Relaxed structures from a DFT study of isobutane adsorbed on bare Cu(111)

They can include metastable forms and reference structures, such as a clean host or a free molecule. Learned potentials proposed many of the starting structures, and made any amorphous part.

A slab (C4Cu64H10), relaxed in r2SCAN+rVV10 with the first 32 atoms held:
78
Lattice="10.07 0 0 -5.035 8.7209 0 0 0 27" pbc="T T F"
Cu 0 1.454 5
Cu 2.518 1.454 5
Cu 5.035 1.454 5
Cu 7.553 1.454 5
Cu -1.259 3.634 5
Cu 1.259 3.634 5
Cu 3.776 3.634 5
Cu 6.294 3.634 5
Cu -2.518 5.814 5
Cu 0 5.814 5
Cu 2.518 5.814 5
Cu 5.035 5.814 5
Cu -3.776 7.994 5
Cu -1.259 7.994 5
Cu 1.259 7.994 5
Cu 3.776 7.994 5
Cu 1.259 0.727 7.056
Cu 3.776 0.727 7.056
Cu 6.294 0.727 7.056
Cu 8.811 0.727 7.056
Cu 0 2.907 7.056
Cu 2.518 2.907 7.056
Cu 5.035 2.907 7.056
Cu 7.553 2.907 7.056
Cu -1.259 5.087 7.056
Cu 1.259 5.087 7.056
Cu 3.776 5.087 7.056
Cu 6.294 5.087 7.056
Cu -2.518 7.267 7.056
Cu 0 7.267 7.056
Cu 2.518 7.267 7.056
Cu 5.035 7.267 7.056
Cu 2.48 0.022 9.097
Cu 5 0.023 9.096
Cu 7.515 0.022 9.097
Cu 10.031 0.022 9.095
Cu 1.222 2.202 9.098
Cu 3.739 2.202 9.1
Cu 6.257 2.199 9.097
Cu 8.774 2.2 9.096
Cu -0.036 4.381 9.097
Cu 2.481 4.382 9.099
Cu 4.997 4.382 9.097
Cu 7.515 4.382 9.1
Cu -1.296 6.562 9.1
Cu 1.224 6.563 9.095
Cu 3.737 6.563 9.095
Cu 6.257 6.562 9.1
Cu -0.047 1.481 11.132
Cu 2.47 1.482 11.133
Cu 4.988 1.481 11.132
Cu 7.506 1.48 11.129
Cu -1.3 3.654 11.122
Cu 1.213 3.66 11.131
Cu 3.728 3.661 11.133
Cu 6.242 3.654 11.122
Cu -2.564 5.841 11.123
Cu -0.037 5.84 11.121
Cu 2.471 5.841 11.132
Cu 4.978 5.84 11.121
Cu -3.827 8.031 11.121
Cu -1.302 8.03 11.12
Cu 1.213 8.022 11.129
Cu 3.728 8.022 11.128
H -2.566 5.857 13.061
C -2.571 5.871 14.181
H -0.409 6.046 14.24
H 5.347 6.147 14.222
H -1.258 7.598 14.221
H -3.802 7.658 14.208
H -1.734 3.87 14.26
H 6.568 3.913 14.251
C 7.462 4.418 14.626
C -3.818 6.635 14.596
C -1.293 6.575 14.607
H 7.455 4.352 15.718
H -1.228 6.625 15.699
H 6.18 6.69 15.687

A slab (C4Cu64H10), relaxed in r2SCAN+rVV10 with the first 32 atoms held:
78
Lattice="10.07 0 0 -5.035 8.7209 0 0 0 27" pbc="T T F"
Cu 0 1.454 5
Cu 2.518 1.454 5
Cu 5.035 1.454 5
Cu 7.553 1.454 5
Cu -1.259 3.634 5
Cu 1.259 3.634 5
Cu 3.776 3.634 5
Cu 6.294 3.634 5
Cu -2.518 5.814 5
Cu 0 5.814 5
Cu 2.518 5.814 5
Cu 5.035 5.814 5
Cu -3.776 7.994 5
Cu -1.259 7.994 5
Cu 1.259 7.994 5
Cu 3.776 7.994 5
Cu 1.259 0.727 7.056
Cu 3.776 0.727 7.056
Cu 6.294 0.727 7.056
Cu 8.811 0.727 7.056
Cu 0 2.907 7.056
Cu 2.518 2.907 7.056
Cu 5.035 2.907 7.056
Cu 7.553 2.907 7.056
Cu -1.259 5.087 7.056
Cu 1.259 5.087 7.056
Cu 3.776 5.087 7.056
Cu 6.294 5.087 7.056
Cu -2.518 7.267 7.056
Cu 0 7.267 7.056
Cu 2.518 7.267 7.056
Cu 5.035 7.267 7.056
Cu 2.48 0.021 9.097
Cu 4.996 0.022 9.096
Cu 7.515 0.021 9.098
Cu 10.035 0.022 9.096
Cu 1.222 2.199 9.097
Cu 3.739 2.199 9.095
Cu 6.257 2.201 9.098
Cu 8.774 2.201 9.1
Cu -0.037 4.381 9.098
Cu 2.48 4.382 9.101
Cu 4.999 4.381 9.097
Cu 7.516 4.382 9.098
Cu -1.298 6.563 9.095
Cu 1.222 6.562 9.101
Cu 3.739 6.561 9.101
Cu 6.258 6.562 9.096
Cu -0.047 1.48 11.132
Cu 2.471 1.479 11.13
Cu 4.988 1.48 11.132
Cu 7.505 1.482 11.132
Cu -1.307 3.66 11.132
Cu 1.207 3.653 11.123
Cu 3.735 3.652 11.12
Cu 6.248 3.659 11.131
Cu -2.564 5.841 11.132
Cu -0.056 5.84 11.12
Cu 2.471 5.84 11.129
Cu 4.997 5.84 11.124
Cu -3.822 8.021 11.13
Cu -1.307 8.021 11.129
Cu 1.208 8.029 11.124
Cu 3.733 8.028 11.12
H 2.464 5.831 13.083
C 2.466 5.83 14.203
H 2.204 3.677 14.255
H 0.687 4.588 14.261
H 4.431 4.912 14.259
H 4.462 6.68 14.256
H 0.731 7.133 14.26
H 2.279 7.992 14.261
C 1.716 4.58 14.633
C 3.924 5.806 14.633
C 1.759 7.105 14.635
H 1.679 4.511 15.725
H 4.002 5.806 15.724
H 1.721 7.171 15.727

A slab (C4Cu64H10), relaxed in r2SCAN+rVV10 with the first 32 atoms held:
78
Lattice="10.07 0 0 -5.035 8.7209 0 0 0 27" pbc="T T F"
Cu 0 1.454 5
Cu 2.518 1.454 5
Cu 5.035 1.454 5
Cu 7.553 1.454 5
Cu -1.259 3.634 5
Cu 1.259 3.634 5
Cu 3.776 3.634 5
Cu 6.294 3.634 5
Cu -2.518 5.814 5
Cu 0 5.814 5
Cu 2.518 5.814 5
Cu 5.035 5.814 5
Cu -3.776 7.994 5
Cu -1.259 7.994 5
Cu 1.259 7.994 5
Cu 3.776 7.994 5
Cu 1.259 0.727 7.056
Cu 3.776 0.727 7.056
Cu 6.294 0.727 7.056
Cu 8.811 0.727 7.056
Cu 0 2.907 7.056
Cu 2.518 2.907 7.056
Cu 5.035 2.907 7.056
Cu 7.553 2.907 7.056
Cu -1.259 5.087 7.056
Cu 1.259 5.087 7.056
Cu 3.776 5.087 7.056
Cu 6.294 5.087 7.056
Cu -2.518 7.267 7.056
Cu 0 7.267 7.056
Cu 2.518 7.267 7.056
Cu 5.035 7.267 7.056
Cu 2.479 0.022 9.101
Cu 4.998 0.022 9.095
Cu 7.514 0.022 9.095
Cu 10.033 0.022 9.101
Cu 1.221 2.201 9.101
Cu 3.739 2.202 9.098
Cu 6.256 2.203 9.094
Cu 8.773 2.202 9.098
Cu -0.038 4.383 9.095
Cu 2.481 4.383 9.097
Cu 4.998 4.381 9.095
Cu 7.514 4.381 9.094
Cu -1.296 6.561 9.095
Cu 1.221 6.562 9.098
Cu 3.738 6.561 9.097
Cu 6.256 6.561 9.098
Cu -0.052 1.483 11.13
Cu 2.474 1.482 11.13
Cu 4.991 1.48 11.125
Cu 7.5 1.481 11.124
Cu -1.308 3.665 11.124
Cu 1.211 3.668 11.122
Cu 3.73 3.664 11.125
Cu 6.246 3.661 11.127
Cu -2.563 5.838 11.125
Cu -0.048 5.841 11.13
Cu 2.469 5.842 11.131
Cu 4.985 5.838 11.125
Cu -3.824 8.017 11.129
Cu -1.3 8.018 11.122
Cu 1.211 8.021 11.13
Cu 3.722 8.018 11.122
H -3.845 7.992 13.445
H -0.081 1.506 13.451
H 2.484 1.49 13.473
C -3.856 8.018 14.548
C -0.063 1.477 14.554
C 2.446 1.463 14.575
H 3.352 0.956 14.915
H 9.09 0.979 14.875
H -0.087 2.513 14.901
H 2.474 2.499 14.922
H -2.976 7.469 14.889
H 5.319 7.481 14.87
C 1.183 0.742 15.03
H 1.174 0.733 16.129

A slab (C4Cu64H10), relaxed in rev-vdW-DF2 with the first 32 atoms held:
78
Lattice="10.204 0 0 -5.102 8.8369 0 0 0 27.3591" pbc="T T F"
Cu 0 1.473 5.066
Cu 2.551 1.473 5.066
Cu 5.102 1.473 5.066
Cu 7.653 1.473 5.066
Cu -1.276 3.682 5.066
Cu 1.276 3.682 5.066
Cu 3.826 3.682 5.066
Cu 6.378 3.682 5.066
Cu -2.551 5.891 5.066
Cu 0 5.891 5.066
Cu 2.551 5.891 5.066
Cu 5.102 5.891 5.066
Cu -3.826 8.1 5.066
Cu -1.276 8.1 5.066
Cu 1.276 8.1 5.066
Cu 3.826 8.1 5.066
Cu 1.276 0.737 7.15
Cu 3.826 0.737 7.15
Cu 6.378 0.737 7.15
Cu 8.928 0.737 7.15
Cu 0 2.946 7.15
Cu 2.551 2.946 7.15
Cu 5.102 2.946 7.15
Cu 7.653 2.946 7.15
Cu -1.276 5.155 7.15
Cu 1.276 5.155 7.15
Cu 3.826 5.155 7.15
Cu 6.378 5.155 7.15
Cu -2.551 7.364 7.15
Cu 0 7.364 7.15
Cu 2.552 7.364 7.15
Cu 5.102 7.364 7.15
Cu 2.517 0.021 9.215
Cu 5.07 0.021 9.214
Cu 7.619 0.02 9.216
Cu 10.168 0.021 9.214
Cu 1.242 2.229 9.217
Cu 3.793 2.229 9.218
Cu 6.344 2.227 9.215
Cu 8.895 2.227 9.214
Cu -0.033 4.437 9.215
Cu 2.517 4.438 9.217
Cu 5.068 4.438 9.215
Cu 7.619 4.439 9.218
Cu -1.31 6.647 9.218
Cu 1.244 6.648 9.214
Cu 3.791 6.648 9.214
Cu 6.344 6.647 9.218
Cu -0.041 1.497 11.28
Cu 2.509 1.498 11.28
Cu 5.061 1.497 11.28
Cu 7.612 1.496 11.278
Cu -1.312 3.7 11.27
Cu 1.235 3.705 11.28
Cu 3.784 3.706 11.28
Cu 6.332 3.701 11.269
Cu -2.592 5.915 11.275
Cu -0.034 5.914 11.27
Cu 2.51 5.915 11.28
Cu 5.053 5.914 11.268
Cu -3.871 8.133 11.268
Cu -1.314 8.131 11.268
Cu 1.235 8.124 11.278
Cu 3.785 8.125 11.277
H -2.606 5.932 13.319
C -2.624 5.954 14.445
H -3.815 7.783 14.448
H 6.591 4.01 14.524
H -0.446 6.076 14.53
H 5.423 6.286 14.474
H -1.263 7.66 14.502
H -1.833 3.922 14.565
C -3.858 6.757 14.848
C 7.499 4.502 14.909
C -1.329 6.629 14.888
H -3.933 6.824 15.946
H 7.471 4.45 16.01
H -1.275 6.676 15.989

A slab (C4Cu64H10), relaxed in vdW-DF2 with the first 32 atoms held:
78
Lattice="10.6168 0 0 -5.3084 9.1944 0 0 0 28.4661" pbc="T T F"
Cu 0 1.533 5.271
Cu 2.655 1.533 5.271
Cu 5.308 1.533 5.271
Cu 7.963 1.533 5.271
Cu -1.327 3.831 5.271
Cu 1.327 3.831 5.271
Cu 3.981 3.831 5.271
Cu 6.636 3.831 5.271
Cu -2.655 6.13 5.271
Cu 0 6.13 5.271
Cu 2.655 6.13 5.271
Cu 5.308 6.13 5.271
Cu -3.981 8.428 5.271
Cu -1.327 8.428 5.271
Cu 1.327 8.428 5.271
Cu 3.981 8.428 5.271
Cu 1.327 0.766 7.439
Cu 3.981 0.766 7.439
Cu 6.636 0.766 7.439
Cu 9.289 0.766 7.439
Cu 0 3.065 7.439
Cu 2.655 3.065 7.439
Cu 5.308 3.065 7.439
Cu 7.963 3.065 7.439
Cu -1.327 5.363 7.439
Cu 1.327 5.363 7.439
Cu 3.981 5.363 7.439
Cu 6.636 5.363 7.439
Cu -2.655 7.662 7.439
Cu 0 7.662 7.439
Cu 2.655 7.662 7.439
Cu 5.308 7.662 7.439
Cu 2.632 0.014 9.587
Cu 5.288 0.014 9.587
Cu 7.941 0.012 9.589
Cu 10.593 0.013 9.586
Cu 1.305 2.311 9.59
Cu 3.959 2.311 9.59
Cu 6.613 2.308 9.587
Cu 9.268 2.308 9.586
Cu -0.021 4.609 9.586
Cu 2.632 4.61 9.59
Cu 5.285 4.609 9.587
Cu 7.94 4.609 9.588
Cu -1.349 6.909 9.588
Cu 1.307 6.909 9.586
Cu 3.958 6.909 9.587
Cu 6.613 6.908 9.589
Cu -0.022 1.544 11.746
Cu 2.632 1.545 11.746
Cu 5.287 1.544 11.745
Cu 7.941 1.544 11.744
Cu -1.344 3.837 11.734
Cu 1.306 3.842 11.746
Cu 3.959 3.843 11.746
Cu 6.61 3.838 11.734
Cu -2.675 6.141 11.731
Cu -0.014 6.141 11.734
Cu 2.633 6.142 11.746
Cu 5.28 6.141 11.735
Cu -4.006 8.446 11.736
Cu -1.346 8.446 11.735
Cu 1.306 8.44 11.744
Cu 3.96 8.44 11.745
H -2.66 6.123 14.034
C -2.667 6.132 15.14
H -1.761 4.142 15.245
H 7.087 4.123 15.232
H 5.773 6.343 15.205
H -0.496 6.389 15.235
H -3.976 7.885 15.197
H -1.396 7.912 15.213
C -2.654 4.662 15.605
C -3.954 6.859 15.578
C -1.402 6.886 15.594
H 7.956 4.602 16.698
H -1.35 6.932 16.687
H 6.595 6.902 16.669

The free adsorbate (C4H10), relaxed in rev-vdW-DF2:
14
C4H10
C 1.422 0.13 0.286
C 0.069 -0.093 -0.393
C -0.675 -1.266 0.247
C -0.779 1.179 -0.35
H 1.976 0.956 -0.183
H 1.28 0.383 1.35
H 2.05 -0.772 0.238
H 0.256 -0.344 -1.454
H -0.084 -2.193 0.197
H -1.638 -1.451 -0.252
H -0.882 -1.057 1.309
H -0.262 2.023 -0.831
H -0.989 1.466 0.694
H -1.744 1.037 -0.858

The free adsorbate (C4H10), relaxed in vdW-DF2:
14
C4H10
C 1.434 0.132 0.29
C 0.07 -0.093 -0.394
C -0.681 -1.277 0.25
C -0.786 1.19 -0.352
H 1.984 0.951 -0.179
H 1.296 0.383 1.346
H 2.056 -0.765 0.239
H 0.255 -0.342 -1.447
H -0.093 -2.196 0.198
H -1.637 -1.46 -0.248
H -0.888 -1.071 1.305
H -0.272 2.026 -0.832
H -0.996 1.477 0.684
H -1.743 1.046 -0.859
